Relaxed structures from a DFT study of a vacancy of W in free-standing monolayer WSe2 (2H) under 2% biaxial tension

They can include metastable forms and reference structures, such as a clean host or a free molecule. Learned potentials proposed many of the starting structures, and made any amorphous part.

A slab (Se72W35, charge +2, net moment 2 μB), relaxed in r2SCAN+rVV10:
107
Lattice="20.191 0 0 -10.0955 17.4859 0 0 0 19" pbc="T T F"
Se 10.095 1.948 7.849
Se -1.692 4.928 7.832
Se 1.69 4.927 7.831
Se 6.735 7.769 7.849
Se 1.679 10.688 7.85
Se -6.674 13.556 7.832
Se 0 13.596 7.85
Se 6.673 13.558 7.831
Se -4.984 16.486 7.83
Se 4.983 16.487 7.831
Se 3.337 1.927 7.879
Se 6.732 1.948 7.853
Se 13.458 1.948 7.854
Se 16.851 1.927 7.878
Se -0.003 2.012 7.942
Se 5.053 4.856 7.853
Se 8.414 4.858 7.855
Se 11.776 4.858 7.856
Se 15.137 4.856 7.855
Se -3.373 7.783 7.856
Se -0.001 7.794 7.856
Se 3.372 7.784 7.854
Se 10.095 7.769 7.856
Se 13.455 7.768 7.851
Se -5.042 10.673 7.856
Se -1.68 10.687 7.85
Se 5.04 10.673 7.854
Se 8.416 10.681 7.854
Se 11.774 10.681 7.855
Se -3.346 13.588 7.856
Se 3.345 13.589 7.855
Se 10.094 13.629 7.878
Se -8.354 16.476 7.939
Se -1.669 16.514 7.853
Se 1.668 16.514 7.854
Se 8.349 16.477 7.938
W 6.747 0.003 9.498
W 10.095 0.011 9.499
W 13.443 0.003 9.499
W 5.045 2.913 9.498
W 8.416 2.913 9.498
W 11.774 2.913 9.499
W 15.145 2.913 9.5
W -1.684 3.038 9.499
W 1.683 3.038 9.5
W 3.376 5.842 9.499
W 6.73 5.832 9.499
W 10.095 5.828 9.499
W 13.459 5.832 9.501
W 16.813 5.842 9.501
W -0.001 5.85 9.5
W 5.057 8.737 9.499
W 8.409 8.74 9.499
W 11.78 8.74 9.501
W 15.133 8.737 9.501
W -1.688 8.755 9.501
W 1.687 8.755 9.499
W -3.357 11.647 9.501
W 3.356 11.647 9.499
W 6.724 11.64 9.499
W 13.466 11.64 9.501
W -0.001 11.657 9.5
W 10.095 11.659 9.5
W -8.307 14.509 9.499
W 8.306 14.51 9.5
W -5.029 14.56 9.5
W -1.67 14.569 9.499
W 1.669 14.569 9.499
W 5.027 14.56 9.5
W -6.624 17.424 9.501
W 6.623 17.424 9.501
Se 3.34 1.928 11.122
Se 6.732 1.948 11.144
Se 10.095 1.948 11.149
Se 13.457 1.948 11.145
Se 16.852 1.928 11.122
Se 0.001 2.016 11.061
Se 5.053 4.856 11.144
Se 8.414 4.858 11.142
Se 11.775 4.858 11.143
Se 15.136 4.856 11.146
Se -3.373 7.784 11.147
Se 0 7.793 11.144
Se 3.372 7.783 11.144
Se 6.735 7.768 11.149
Se 10.094 7.769 11.143
Se -5.041 10.673 11.146
Se 1.679 10.687 11.149
Se 5.04 10.673 11.145
Se 8.416 10.681 11.145
Se 11.773 10.681 11.146
Se -3.346 13.589 11.144
Se -0.001 13.596 11.149
Se 3.345 13.588 11.144
Se 10.096 13.63 11.121
Se -8.35 16.48 11.061
Se -1.669 16.515 11.144
Se 1.667 16.514 11.145
Se 8.352 16.48 11.061
Se -1.691 4.927 11.17
Se 1.691 4.928 11.168
Se 13.455 7.768 11.151
Se -1.68 10.688 11.15
Se -6.674 13.558 11.169
Se 6.673 13.557 11.168
Se -4.982 16.486 11.168
Se 4.981 16.486 11.168

A slab (Se72W35, charge +2, net moment 2 μB), relaxed in r2SCAN+rVV10:
107
Lattice="20.191 0 0 -10.0955 17.4859 0 0 0 19" pbc="T T F"
Se 10.106 1.943 7.848
Se -1.688 4.944 7.83
Se 1.697 4.953 7.827
Se 6.736 7.765 7.849
Se 1.675 10.695 7.85
Se 5.035 10.67 7.849
Se -6.693 13.55 7.811
Se 6.675 13.548 7.838
Se -0.007 13.599 7.848
Se 10.069 13.558 7.846
Se -4.989 16.485 7.8
Se 4.986 16.479 7.829
Se 13.469 1.942 7.856
Se 16.872 1.921 7.884
Se 3.347 1.956 7.862
Se 6.742 1.951 7.859
Se 0.012 2.071 7.926
Se 11.787 4.85 7.856
Se 15.148 4.847 7.855
Se 5.061 4.863 7.855
Se 8.422 4.854 7.859
Se -3.369 7.786 7.853
Se 0 7.807 7.854
Se 3.373 7.792 7.855
Se 10.101 7.755 7.854
Se 13.463 7.756 7.852
Se -5.042 10.666 7.85
Se -1.684 10.695 7.85
Se 8.408 10.656 7.857
Se 11.785 10.657 7.859
Se -3.364 13.595 7.871
Se 3.341 13.586 7.856
Se -1.674 16.52 7.859
Se 1.672 16.512 7.856
Se 8.353 16.463 7.949
Se -8.544 16.586 8.285
W 3.597 0.015 9.5
W 6.723 0.001 9.501
W 10.099 0.011 9.501
W 5.047 2.92 9.5
W 8.429 2.907 9.501
W 11.783 2.907 9.501
W 15.158 2.905 9.5
W -1.671 3.06 9.499
W 1.7 3.073 9.501
W -3.373 5.848 9.5
W 6.735 5.833 9.5
W 10.106 5.82 9.501
W 13.47 5.82 9.501
W 0.006 5.868 9.5
W 3.383 5.852 9.5
W 5.058 8.74 9.5
W 8.414 8.719 9.5
W 11.784 8.72 9.501
W 15.138 8.735 9.5
W -1.688 8.762 9.5
W 1.685 8.765 9.5
W -6.714 11.639 9.5
W -3.369 11.641 9.5
W 3.356 11.645 9.5
W 6.711 11.624 9.5
W 10.093 11.629 9.5
W -0.006 11.664 9.5
W 11.838 14.351 9.499
W 8.342 14.462 9.499
W -5.074 14.583 9.5
W -1.672 14.573 9.5
W 1.664 14.567 9.5
W 5.024 14.556 9.5
W 6.625 17.406 9.499
W 3.355 17.483 9.5
Se -8.548 16.588 10.708
Se 8.358 16.463 11.046
Se 13.47 1.942 11.145
Se 16.873 1.92 11.115
Se 3.347 1.955 11.139
Se 6.742 1.951 11.142
Se 0.013 2.071 11.075
Se 11.787 4.85 11.145
Se 15.149 4.847 11.146
Se 5.061 4.863 11.146
Se 8.422 4.854 11.142
Se -3.369 7.786 11.147
Se 0 7.807 11.146
Se 3.373 7.792 11.145
Se 10.101 7.755 11.147
Se 13.463 7.756 11.149
Se -5.043 10.667 11.15
Se -1.684 10.695 11.15
Se 8.409 10.657 11.143
Se 11.784 10.658 11.142
Se -3.365 13.595 11.129
Se 3.342 13.586 11.144
Se -1.675 16.52 11.142
Se 1.672 16.512 11.145
Se 10.107 1.943 11.153
Se -1.687 4.944 11.17
Se 1.698 4.954 11.173
Se 6.735 7.765 11.152
Se 1.675 10.695 11.15
Se 5.036 10.67 11.151
Se 6.676 13.548 11.161
Se -6.695 13.551 11.188
Se -0.007 13.599 11.153
Se 10.07 13.56 11.153
Se -4.99 16.485 11.2
Se 4.988 16.479 11.171

A slab (Se72W35, charge +2), relaxed in r2SCAN+rVV10:
107
Lattice="20.191 0 0 -10.0955 17.4859 0 0 0 19" pbc="T T F"
Se 10.105 1.948 7.848
Se 13.48 1.945 7.848
Se 6.737 7.763 7.849
Se 1.669 10.687 7.849
Se 5.031 10.662 7.849
Se 8.411 10.662 7.842
Se 11.779 10.669 7.846
Se 6.638 13.506 7.8
Se -6.69 13.576 7.817
Se -0.014 13.598 7.846
Se 3.33 13.58 7.841
Se 10.099 13.601 7.836
Se 8.307 16.36 7.832
Se -5.008 16.501 7.831
Se 1.663 16.511 7.843
Se 5 16.479 7.817
Se 16.888 1.91 7.885
Se 3.335 1.953 7.91
Se 6.732 1.954 7.864
Se 15.16 4.849 7.863
Se -1.678 4.931 7.861
Se 1.693 4.923 7.857
Se 5.062 4.859 7.862
Se 8.424 4.854 7.857
Se 11.792 4.853 7.856
Se -3.368 7.781 7.864
Se -0.002 7.796 7.867
Se 3.371 7.785 7.858
Se 10.104 7.759 7.853
Se 13.468 7.758 7.853
Se -5.047 10.677 7.855
Se -1.688 10.69 7.853
Se -3.363 13.599 7.859
Se -1.683 16.521 7.855
Se 0.019 1.986 8.007
Se -8.434 16.554 8.015
W 8.288 14.477 9.425
W 6.731 0.007 9.505
W 10.095 0.009 9.493
W 5.053 2.924 9.518
W 8.427 2.911 9.502
W 11.791 2.907 9.496
W 15.17 2.899 9.5
W -1.641 3.02 9.505
W -3.368 5.844 9.517
W 6.742 5.833 9.503
W 10.108 5.822 9.499
W 13.474 5.821 9.504
W 0.011 5.866 9.523
W 3.39 5.855 9.508
W 5.059 8.737 9.499
W 8.415 8.732 9.495
W 11.788 8.733 9.496
W 15.135 8.739 9.505
W -1.689 8.761 9.509
W 1.685 8.762 9.505
W 3.349 11.646 9.494
W 6.72 11.623 9.491
W 10.09 11.648 9.48
W -3.368 11.653 9.5
W -0.009 11.662 9.499
W 13.455 11.654 9.493
W -8.333 14.495 9.487
W 5.02 14.543 9.476
W -5.057 14.577 9.498
W -1.68 14.576 9.498
W 1.663 14.568 9.49
W 6.659 17.397 9.497
W -6.622 17.456 9.51
W 3.349 17.481 9.483
W 1.705 3.071 9.573
Se -8.455 16.515 10.982
Se 8.382 16.476 10.996
Se 10.11 1.944 11.146
Se 13.476 1.933 11.137
Se 16.885 1.906 11.116
Se 11.789 4.848 11.143
Se 8.428 4.856 11.145
Se 6.742 7.77 11.149
Se 10.104 7.764 11.141
Se -5.054 10.683 11.143
Se 1.674 10.697 11.15
Se 5.038 10.674 11.141
Se 8.419 10.673 11.136
Se 11.769 10.68 11.133
Se -3.363 13.6 11.139
Se -0.007 13.603 11.145
Se 3.342 13.589 11.133
Se 6.679 13.558 11.142
Se 10.072 13.622 11.087
Se -1.675 16.518 11.143
Se 1.672 16.512 11.135
Se 4.985 16.473 11.139
Se 3.367 1.94 11.162
Se 6.746 1.95 11.152
Se 0.084 2.108 11.165
Se 15.151 4.84 11.152
Se -1.676 4.916 11.183
Se 5.069 4.871 11.156
Se 1.718 4.984 11.2
Se -3.372 7.79 11.157
Se 0 7.811 11.159
Se 3.378 7.798 11.15
Se 13.46 7.762 11.151
Se -1.688 10.699 11.152
Se -6.699 13.573 11.166
Se -5.006 16.491 11.181

A slab (Se72W35, charge +2, net moment 4 μB), relaxed in r2SCAN+rVV10:
107
Lattice="20.191 0 0 -10.0955 17.4859 0 0 0 19" pbc="T T F"
Se 10.096 1.948 7.842
Se 6.738 1.952 7.848
Se 13.454 1.951 7.848
Se -1.694 4.954 7.821
Se 1.696 4.954 7.822
Se 6.735 7.767 7.845
Se 10.096 7.763 7.847
Se 13.457 7.767 7.844
Se -5.036 10.668 7.842
Se -1.678 10.69 7.844
Se 1.68 10.69 7.845
Se 5.038 10.668 7.843
Se 8.41 10.665 7.848
Se 11.782 10.665 7.847
Se -6.673 13.545 7.82
Se 6.675 13.545 7.821
Se -3.343 13.586 7.848
Se 0.001 13.595 7.842
Se 3.345 13.586 7.849
Se 10.096 13.573 7.84
Se -4.968 16.484 7.809
Se -1.666 16.515 7.847
Se 1.668 16.515 7.847
Se 4.969 16.484 7.81
Se 3.342 1.942 7.875
Se 16.851 1.942 7.875
Se 5.058 4.86 7.854
Se 8.416 4.858 7.851
Se 11.777 4.858 7.851
Se 15.135 4.859 7.853
Se -3.374 7.788 7.851
Se 0.001 7.801 7.859
Se 3.376 7.789 7.852
Se -8.345 16.472 7.99
Se 8.348 16.473 7.993
Se 0.001 2.02 8.061
W 6.749 0.004 9.491
W 10.096 0.011 9.493
W 13.443 0.004 9.492
W 5.055 2.915 9.497
W 8.42 2.913 9.494
W 11.772 2.913 9.494
W 15.138 2.915 9.497
W -1.727 3.105 9.511
W 1.729 3.105 9.511
W 6.733 5.834 9.496
W 10.096 5.827 9.495
W 13.459 5.834 9.496
W -3.378 5.851 9.5
W 0.001 5.855 9.504
W 3.379 5.851 9.501
W 5.059 8.741 9.496
W 8.413 8.73 9.494
W 11.779 8.73 9.493
W 15.133 8.741 9.495
W -1.69 8.762 9.497
W 1.692 8.762 9.498
W -6.712 11.628 9.49
W -3.359 11.645 9.493
W 3.36 11.644 9.494
W 6.713 11.628 9.491
W 10.096 11.639 9.49
W 0.001 11.659 9.494
W -8.34 14.442 9.481
W 8.341 14.441 9.482
W -5.025 14.563 9.489
W -1.667 14.568 9.492
W 1.668 14.568 9.492
W 5.027 14.563 9.489
W -6.571 17.432 9.489
W 6.572 17.432 9.489
Se -8.381 16.502 10.931
Se 8.38 16.5 10.934
Se 0 2.09 11.03
Se 3.35 1.936 11.124
Se 6.741 1.948 11.141
Se 10.096 1.946 11.145
Se 13.452 1.948 11.141
Se 16.843 1.936 11.124
Se 5.062 4.859 11.142
Se 8.417 4.857 11.139
Se 11.776 4.858 11.139
Se 15.131 4.859 11.142
Se -3.377 7.793 11.144
Se 0.001 7.807 11.141
Se 3.378 7.793 11.144
Se 6.737 7.769 11.146
Se 10.096 7.764 11.141
Se 13.455 7.769 11.145
Se -5.038 10.673 11.143
Se -1.68 10.694 11.145
Se 1.681 10.694 11.146
Se 5.04 10.673 11.144
Se 8.412 10.669 11.136
Se 11.781 10.669 11.135
Se -3.346 13.588 11.134
Se 0.001 13.597 11.144
Se 3.347 13.588 11.134
Se 10.097 13.582 11.13
Se -1.667 16.514 11.137
Se 1.668 16.515 11.137
Se -1.701 4.964 11.19
Se 1.702 4.964 11.191
Se -6.68 13.553 11.153
Se 6.681 13.552 11.154
Se -4.97 16.481 11.168
Se 4.971 16.482 11.169

A slab (Se72W35, net moment 2 μB), relaxed in r2SCAN+rVV10:
107
Lattice="20.191 0 0 -10.0955 17.4859 0 0 0 19" pbc="T T F"
Se 10.094 1.939 7.849
Se 13.478 1.938 7.846
Se -1.694 4.963 7.843
Se 10.096 7.75 7.849
Se -3.371 7.798 7.849
Se 0 7.817 7.847
Se 3.37 7.797 7.847
Se 6.729 7.754 7.849
Se -5.041 10.675 7.846
Se -1.682 10.7 7.847
Se 1.68 10.699 7.845
Se 5.041 10.674 7.841
Se 8.41 10.657 7.846
Se 11.783 10.658 7.848
Se -6.698 13.559 7.839
Se -3.356 13.592 7.849
Se -0.002 13.603 7.844
Se 3.352 13.59 7.841
Se 6.696 13.552 7.829
Se 10.099 13.565 7.842
Se -5.024 16.488 7.843
Se 1.676 16.511 7.846
Se 5.019 16.484 7.826
Se 3.285 1.916 7.91
Se 6.708 1.937 7.858
Se 16.895 1.916 7.876
Se -0.01 2.113 7.871
Se 5.038 4.839 7.855
Se 8.408 4.842 7.854
Se 11.783 4.844 7.852
Se 15.154 4.846 7.852
Se 1.69 4.942 7.851
Se 13.463 7.755 7.851
Se 8.392 16.436 7.869
Se -8.416 16.47 7.923
Se -1.682 16.513 7.852
W 10.096 -0.001 9.491
W 5.023 2.899 9.505
W 8.406 2.9 9.495
W 11.786 2.9 9.491
W 15.169 2.898 9.488
W -1.634 3.044 9.481
W 1.633 3.048 9.534
W 6.723 5.815 9.494
W 10.096 5.812 9.493
W 13.469 5.814 9.493
W -3.381 5.868 9.498
W 0.001 5.897 9.5
W 3.382 5.869 9.495
W 5.053 8.745 9.491
W 8.412 8.72 9.491
W 11.78 8.72 9.492
W 15.139 8.744 9.495
W -1.685 8.77 9.495
W 1.685 8.77 9.494
W 6.719 11.626 9.488
W 10.095 11.628 9.487
W 13.472 11.627 9.492
W -3.364 11.654 9.494
W 0 11.668 9.492
W 3.364 11.654 9.489
W 8.378 14.491 9.471
W 11.812 14.488 9.489
W -5.034 14.555 9.495
W -1.678 14.568 9.493
W 1.678 14.568 9.488
W 5.033 14.553 9.482
W -6.705 17.39 9.506
W 6.711 17.389 9.481
W -3.364 17.48 9.497
W 3.363 17.48 9.484
Se 8.43 16.483 11.036
Se 3.303 1.913 11.122
Se 6.717 1.936 11.14
Se 10.098 1.937 11.135
Se 13.481 1.933 11.129
Se 16.901 1.911 11.089
Se 5.041 4.848 11.14
Se 8.41 4.844 11.134
Se 11.783 4.841 11.133
Se 15.151 4.839 11.135
Se -3.372 7.8 11.143
Se 0 7.823 11.145
Se 3.373 7.803 11.14
Se 6.73 7.758 11.135
Se 10.096 7.751 11.135
Se 13.461 7.755 11.137
Se -5.043 10.677 11.142
Se -1.681 10.702 11.14
Se 1.683 10.703 11.138
Se 5.043 10.678 11.137
Se 8.41 10.661 11.131
Se 11.779 10.661 11.132
Se -6.703 13.559 11.145
Se -3.354 13.591 11.139
Se 0.002 13.604 11.138
Se 3.357 13.593 11.132
Se 6.704 13.565 11.133
Se 10.091 13.572 11.123
Se -8.412 16.457 11.073
Se -1.676 16.511 11.136
Se 1.682 16.511 11.13
Se 5.023 16.485 11.135
Se 0.014 2.151 11.174
Se -1.692 4.948 11.15
Se 1.699 4.974 11.16
Se -5.017 16.481 11.156

A slab (Se72W35, net moment 4 μB), relaxed in r2SCAN+rVV10:
107
Lattice="20.191 0 0 -10.0955 17.4859 0 0 0 19" pbc="T T F"
Se -1.684 4.923 7.838
Se 1.692 4.923 7.839
Se -6.682 13.566 7.841
Se 6.678 13.559 7.841
Se -4.995 16.489 7.841
Se 4.99 16.482 7.839
Se 3.351 1.931 7.874
Se 6.734 1.944 7.859
Se 10.099 1.944 7.856
Se 13.467 1.942 7.858
Se 16.862 1.921 7.882
Se 0.008 2.003 7.944
Se 5.052 4.858 7.857
Se 8.417 4.856 7.858
Se 11.782 4.855 7.859
Se 15.147 4.852 7.858
Se -3.368 7.784 7.855
Se 0.002 7.798 7.854
Se 3.371 7.786 7.853
Se 6.735 7.769 7.857
Se 10.098 7.769 7.858
Se 13.461 7.767 7.856
Se -5.038 10.675 7.855
Se -1.679 10.688 7.853
Se 1.679 10.688 7.854
Se 5.038 10.674 7.854
Se 8.414 10.682 7.859
Se 11.779 10.682 7.86
Se -3.345 13.588 7.856
Se 0 13.595 7.854
Se 3.343 13.585 7.855
Se 10.098 13.618 7.875
Se -8.373 16.491 7.949
Se -1.669 16.511 7.855
Se 1.67 16.51 7.856
Se 8.366 16.478 7.947
W 10.096 0.002 9.5
W 5.047 2.914 9.499
W 8.418 2.913 9.5
W 11.782 2.91 9.5
W 15.154 2.908 9.5
W -1.669 3.023 9.499
W 1.697 3.019 9.499
W -3.371 5.848 9.5
W 6.733 5.828 9.5
W 10.098 5.827 9.5
W 13.466 5.826 9.5
W 0.002 5.865 9.499
W 3.376 5.853 9.499
W 5.05 8.741 9.5
W 8.415 8.74 9.5
W 11.782 8.739 9.5
W 15.142 8.741 9.5
W -1.683 8.755 9.5
W 1.687 8.755 9.5
W -6.715 11.64 9.5
W -3.357 11.649 9.5
W 3.357 11.647 9.5
W 6.714 11.635 9.501
W -0.001 11.657 9.5
W 10.095 11.657 9.501
W -8.333 14.512 9.501
W 8.329 14.506 9.501
W -5.022 14.556 9.5
W -1.671 14.568 9.5
W 1.672 14.565 9.501
W 5.017 14.551 9.501
W -6.639 17.446 9.5
W 6.643 17.419 9.501
W -3.343 17.481 9.5
W 3.346 17.481 9.5
Se 3.35 1.932 11.125
Se 6.734 1.944 11.141
Se 10.099 1.944 11.144
Se 13.467 1.942 11.142
Se 16.862 1.922 11.118
Se 0.008 2.002 11.053
Se 5.052 4.858 11.141
Se 8.416 4.856 11.142
Se 11.782 4.855 11.141
Se 15.147 4.852 11.142
Se -3.367 7.784 11.144
Se 0.002 7.798 11.145
Se 3.371 7.786 11.146
Se 6.735 7.769 11.143
Se 10.098 7.768 11.142
Se 13.461 7.767 11.144
Se -5.038 10.675 11.146
Se -1.679 10.688 11.147
Se 1.679 10.687 11.146
Se 5.038 10.673 11.147
Se 8.414 10.681 11.143
Se 11.779 10.682 11.141
Se -3.345 13.588 11.144
Se -0.001 13.595 11.147
Se 3.343 13.585 11.146
Se 10.098 13.618 11.127
Se -8.372 16.491 11.051
Se -1.669 16.511 11.146
Se 1.67 16.51 11.145
Se 8.365 16.477 11.056
Se -1.684 4.923 11.161
Se 1.691 4.922 11.159
Se -6.682 13.566 11.16
Se 6.678 13.559 11.161
Se -4.995 16.489 11.159
Se 4.989 16.482 11.162

A slab (Se72W35, net moment 2 μB), relaxed in r2SCAN+rVV10:
107
Lattice="20.191 0 0 -10.0955 17.4859 0 0 0 19" pbc="T T F"
Se -1.678 4.938 7.847
Se 1.707 4.949 7.849
Se 5.026 10.664 7.849
Se 6.656 13.523 7.839
Se -6.705 13.574 7.815
Se 3.329 13.578 7.849
Se 10.062 13.572 7.849
Se -5.015 16.506 7.818
Se 4.983 16.47 7.839
Se 6.747 1.947 7.865
Se 10.114 1.942 7.855
Se 13.492 1.934 7.856
Se 16.917 1.89 7.9
Se 3.366 1.987 7.864
Se 0.037 2.093 7.881
Se 11.799 4.845 7.86
Se 15.167 4.835 7.859
Se 5.067 4.871 7.858
Se 8.43 4.853 7.858
Se -3.366 7.789 7.857
Se -0.001 7.81 7.854
Se 3.371 7.799 7.851
Se 6.738 7.765 7.856
Se 10.107 7.756 7.857
Se 13.471 7.754 7.856
Se -5.047 10.677 7.853
Se -1.691 10.698 7.852
Se 1.667 10.693 7.853
Se 8.408 10.658 7.854
Se 11.785 10.666 7.861
Se -3.374 13.604 7.87
Se -0.017 13.599 7.851
Se 8.295 16.389 7.859
Se -1.677 16.517 7.854
Se 1.664 16.505 7.853
Se -8.628 16.64 8.306
W 3.545 0.047 9.503
W 10.094 0.001 9.499
W 5.063 2.932 9.504
W 8.435 2.912 9.501
W 11.802 2.901 9.499
W 15.185 2.89 9.499
W -1.6 3.027 9.497
W 1.718 3.048 9.513
W 6.747 5.83 9.501
W 10.113 5.818 9.5
W 13.483 5.813 9.5
W -3.367 5.853 9.502
W 0.008 5.885 9.504
W 3.393 5.877 9.501
W 5.05 8.741 9.5
W 8.419 8.726 9.499
W 11.79 8.724 9.499
W 15.141 8.743 9.501
W -1.686 8.766 9.501
W 1.684 8.763 9.501
W 3.348 11.645 9.498
W 6.701 11.608 9.498
W 10.087 11.634 9.496
W -6.719 11.654 9.499
W -3.372 11.651 9.5
W -0.014 11.664 9.5
W 11.826 14.392 9.497
W 5.002 14.535 9.494
W 8.314 14.473 9.485
W -5.076 14.587 9.5
W -1.682 14.58 9.5
W 1.66 14.561 9.497
W 6.673 17.356 9.499
W -3.357 17.476 9.502
W 3.342 17.473 9.495
Se -8.63 16.637 10.693
Se 6.75 1.946 11.139
Se 10.115 1.941 11.144
Se 13.492 1.931 11.139
Se 16.916 1.889 11.097
Se 3.371 1.985 11.149
Se 0.049 2.106 11.138
Se 11.798 4.844 11.14
Se 15.166 4.833 11.142
Se 5.068 4.874 11.145
Se 8.431 4.853 11.143
Se -3.367 7.79 11.146
Se 0 7.812 11.15
Se 6.739 7.767 11.144
Se 10.107 7.757 11.142
Se 13.47 7.755 11.144
Se -5.048 10.678 11.146
Se -1.691 10.699 11.149
Se 1.668 10.695 11.146
Se 5.027 10.666 11.149
Se 8.41 10.661 11.141
Se 11.782 10.668 11.135
Se 6.662 13.532 11.149
Se -3.374 13.604 11.13
Se -0.015 13.6 11.147
Se 3.331 13.581 11.144
Se 10.057 13.576 11.135
Se 8.3 16.406 11.116
Se -1.675 16.517 11.146
Se 1.667 16.506 11.141
Se -1.677 4.933 11.158
Se 1.711 4.959 11.159
Se 3.372 7.8 11.151
Se -6.708 13.575 11.182
Se -5.013 16.504 11.185
Se 4.98 16.469 11.15

A slab (Se72W35, net moment 6 μB), relaxed in r2SCAN+rVV10:
107
Lattice="20.191 0 0 -10.0955 17.4859 0 0 0 19" pbc="T T F"
Se -1.693 4.931 7.828
Se 1.69 4.931 7.828
Se -6.674 13.558 7.828
Se 6.671 13.558 7.828
Se -4.982 16.488 7.827
Se 4.98 16.488 7.828
Se 3.367 1.947 7.868
Se 6.739 1.946 7.86
Se 10.094 1.947 7.855
Se 13.45 1.946 7.86
Se 16.821 1.947 7.868
Se 5.052 4.867 7.86
Se 8.414 4.86 7.858
Se 11.775 4.86 7.858
Se 15.136 4.867 7.86
Se -3.371 7.79 7.853
Se -0.001 7.797 7.86
Se 3.369 7.79 7.853
Se 6.731 7.772 7.855
Se 10.094 7.771 7.858
Se 13.457 7.772 7.855
Se -5.037 10.675 7.853
Se -1.679 10.69 7.853
Se 1.677 10.69 7.852
Se 5.034 10.675 7.853
Se 8.408 10.679 7.859
Se 11.781 10.679 7.86
Se -3.346 13.59 7.86
Se -0.001 13.597 7.852
Se 3.344 13.59 7.86
Se 10.094 13.598 7.868
Se -1.666 16.512 7.853
Se 1.664 16.512 7.853
Se -0.002 1.974 8.037
Se -8.387 16.501 8.035
Se 8.386 16.502 8.036
W 10.094 0.004 9.5
W 5.055 2.921 9.5
W 8.417 2.917 9.5
W 11.771 2.917 9.5
W 15.133 2.921 9.5
W -1.741 3.059 9.5
W 1.739 3.059 9.5
W 6.733 5.835 9.5
W 10.094 5.83 9.5
W 13.456 5.835 9.5
W -3.371 5.859 9.5
W -0.001 5.855 9.5
W 3.369 5.859 9.5
W 5.048 8.744 9.5
W 8.41 8.739 9.5
W 11.779 8.739 9.5
W 15.14 8.744 9.5
W -1.689 8.759 9.5
W 1.687 8.759 9.5
W -6.709 11.64 9.5
W -3.357 11.647 9.5
W 3.355 11.647 9.5
W 6.706 11.64 9.5
W 10.094 11.649 9.5
W -0.001 11.659 9.5
W -8.319 14.452 9.499
W 8.316 14.452 9.5
W -5.028 14.561 9.5
W -1.669 14.571 9.5
W 1.666 14.571 9.5
W 5.025 14.561 9.5
W -6.578 17.466 9.499
W -3.339 17.477 9.5
W 3.336 17.477 9.5
W 6.576 17.466 9.5
Se -0.001 1.975 10.966
Se -8.389 16.502 10.962
Se 8.385 16.501 10.965
Se 3.367 1.946 11.132
Se 6.739 1.946 11.14
Se 10.094 1.947 11.145
Se 13.449 1.946 11.14
Se 16.821 1.946 11.132
Se 5.052 4.867 11.14
Se 8.414 4.86 11.142
Se 11.775 4.86 11.142
Se 15.136 4.867 11.141
Se -3.371 7.79 11.147
Se -0.001 7.797 11.14
Se 3.369 7.79 11.147
Se 6.731 7.772 11.145
Se 10.094 7.771 11.142
Se 13.457 7.772 11.145
Se -5.037 10.675 11.147
Se -1.679 10.69 11.148
Se 1.677 10.69 11.147
Se 5.034 10.675 11.147
Se 8.408 10.679 11.14
Se 11.781 10.679 11.14
Se -3.346 13.59 11.14
Se -0.001 13.597 11.148
Se 3.344 13.59 11.14
Se 10.094 13.598 11.132
Se -1.667 16.512 11.147
Se 1.664 16.512 11.147
Se -1.693 4.931 11.173
Se 1.69 4.931 11.172
Se -6.674 13.558 11.172
Se 6.671 13.558 11.172
Se -4.982 16.488 11.172
Se 4.98 16.488 11.172
